Relaxed surfaces of AsSbTe3 (C2/m)

Miller indices refer to the conventional cell with roughly a = 14.8 Å, b = 4.2 Å, c = 10.2 Å, beta = 95.0°. A slab's termination, or an adsorbate's site, needn't be the most stable one. Unless it was free, the lattice is the bulk crystal's, which may come from another functional.

A (100) slab (4 As, 4 Sb and 12 Te atoms), relaxed in r2SCAN+rVV10:
20
Lattice="4.1515 0 0 0 10.3443 0 0 0 27.9809" pbc="T T F"
Te 0 6.428 7.163
Te 2.076 10.141 8.369
As 2.076 5.148 8.463
Sb 0 8.383 9.556
Te 0 3.104 9.863
Te 2.076 6.402 10.793
Sb 2.076 1.119 11.056
As 0 4.38 12.179
Te 0 9.684 12.233
Te 2.076 3.053 13.477
Te 2.076 7.291 14.504
Te 0 0.66 15.748
As 0 5.964 15.802
Sb 2.076 9.225 16.925
Te 2.076 3.942 17.188
Te 0 7.241 18.118
Sb 0 1.962 18.424
As 2.076 5.196 19.518
Te 2.076 0.203 19.611
Te 0 3.917 20.818

A (401) slab (8 As, 8 Sb and 24 Te atoms), relaxed in r2SCAN+rVV10:
40
Lattice="4.1515 0 0 -2.0758 22.7548 0 0 0 28.0579" pbc="T T F"
Te 0.002 4.099 7.094
Te 2.076 7.962 7.099
Te 0.002 11.818 7.67
As 2.077 3.288 8.715
Sb 0.001 6.697 8.812
Sb 2.077 10.095 9.151
As 0.002 13.371 9.734
Te 0 20.683 10.284
Te 2.076 16.695 10.444
Te 0.001 1.672 10.618
Te 2.077 5.17 10.582
Te 0.002 8.81 10.891
Te 2.078 12.383 11.221
Sb 2.075 19.411 11.998
As 0 15.953 12.114
Sb 2.077 0.111 12.329
As 0.001 3.553 12.476
Te 0 17.96 13.838
Te 2.076 7.135 13.953
Te -0.002 10.966 14.027
Te 2.077 21.582 14.031
Te 2.075 2.659 14.105
Te 2.076 14.588 14.22
As -0.001 6.241 15.582
Sb 2.075 9.683 15.729
As 2.076 16.596 15.944
Sb 0 13.138 16.06
Te -0.002 20.166 16.837
Te -0.002 0.984 17.166
Te -0.001 8.122 17.44
Te 2.075 4.624 17.475
Te -0.001 15.854 17.614
Te 2.076 11.866 17.774
As 2.074 19.178 18.324
Sb -0.001 22.454 18.907
Sb -0.001 3.097 19.246
As 2.075 6.506 19.343
Te 2.074 20.73 20.388
Te 2.075 1.832 20.959
Te -0.002 5.695 20.964

A (40-1) slab (8 As, 8 Sb and 24 Te atoms), relaxed in r2SCAN+rVV10:
40
Lattice="4.1515 0 0 2.0758 21.1412 0 0 0 33.4352" pbc="T T F"
Te 4.151 8.491 7.267
As 2.076 6.854 7.919
Te 2.076 11.233 9.653
Sb 4.151 9.168 10.273
Te 2.076 6.903 10.497
Te 4.151 17.948 10.627
As 2.076 16.323 11.455
Te 4.151 13.923 12.124
Sb 2.076 11.67 12.594
Te 2.076 21.087 12.988
Te 4.151 9.612 13.183
Sb 4.151 19.031 13.526
Te 2.076 16.764 14.062
Te 2.076 6.774 14.518
As 4.151 14.38 14.736
As 4.152 5.088 15.252
Te 2.076 12.721 15.542
Te 2.076 2.609 15.565
Sb 4.151 0.317 15.955
Te 4.152 19.393 16.478
Te 4.151 9.719 16.957
Sb 2.076 7.654 17.48
Te 4.152 5.362 17.87
Te 2.076 16.391 17.893
As 2.076 2.883 18.183
As 4.152 14.732 18.699
Te 4.152 1.196 18.917
Te 2.076 12.348 19.373
Sb 4.152 10.081 19.909
Te 4.152 19.5 20.252
Te 2.076 8.025 20.447
Sb 2.076 17.442 20.841
Te 4.152 15.189 21.311
As 2.076 12.789 21.98
Te 4.152 11.164 22.808
Te 4.152 1.068 22.939
Sb 4.152 19.944 23.162
Te 2.076 17.879 23.782
As 4.152 1.117 25.516
Te 4.152 20.621 26.168

A (201) slab (6 As, 6 Sb and 18 Te atoms), relaxed in r2SCAN+rVV10:
30
Lattice="4.1515 0 0 -2.0758 13.3814 0 0 0 30.2197" pbc="T T F"
Te -0.002 0.574 7.149
Te -0.001 10.126 7.617
As -0.003 2.668 8.67
Te 2.075 6.306 8.66
Sb -0.003 12.708 9.048
Sb 2.075 9.309 9.595
Te 2.07 2.155 10.379
As -0.001 5.956 10.445
Te 2.074 11.884 11.056
Te 0 8.295 11.705
Te 2.076 5.103 12.775
Te -0.001 1.487 13.399
As 2.077 7.443 14.042
Te -0.002 11.073 14.372
Sb 0 4.08 14.851
Sb 2.076 0.643 15.369
Te 0.002 7.032 15.847
As 2.074 10.662 16.178
Te 2.076 3.237 16.821
Te 2.075 13.002 17.444
Te 0 9.81 18.515
Te 2.078 6.22 19.163
Te 0.005 2.568 19.841
As 0.001 12.149 19.775
Sb 2.076 8.796 20.625
Sb 0.003 5.396 21.172
As 2.079 2.055 21.55
Te 2.077 11.798 21.56
Te 0.001 7.979 22.602
Te 2.078 4.15 23.071
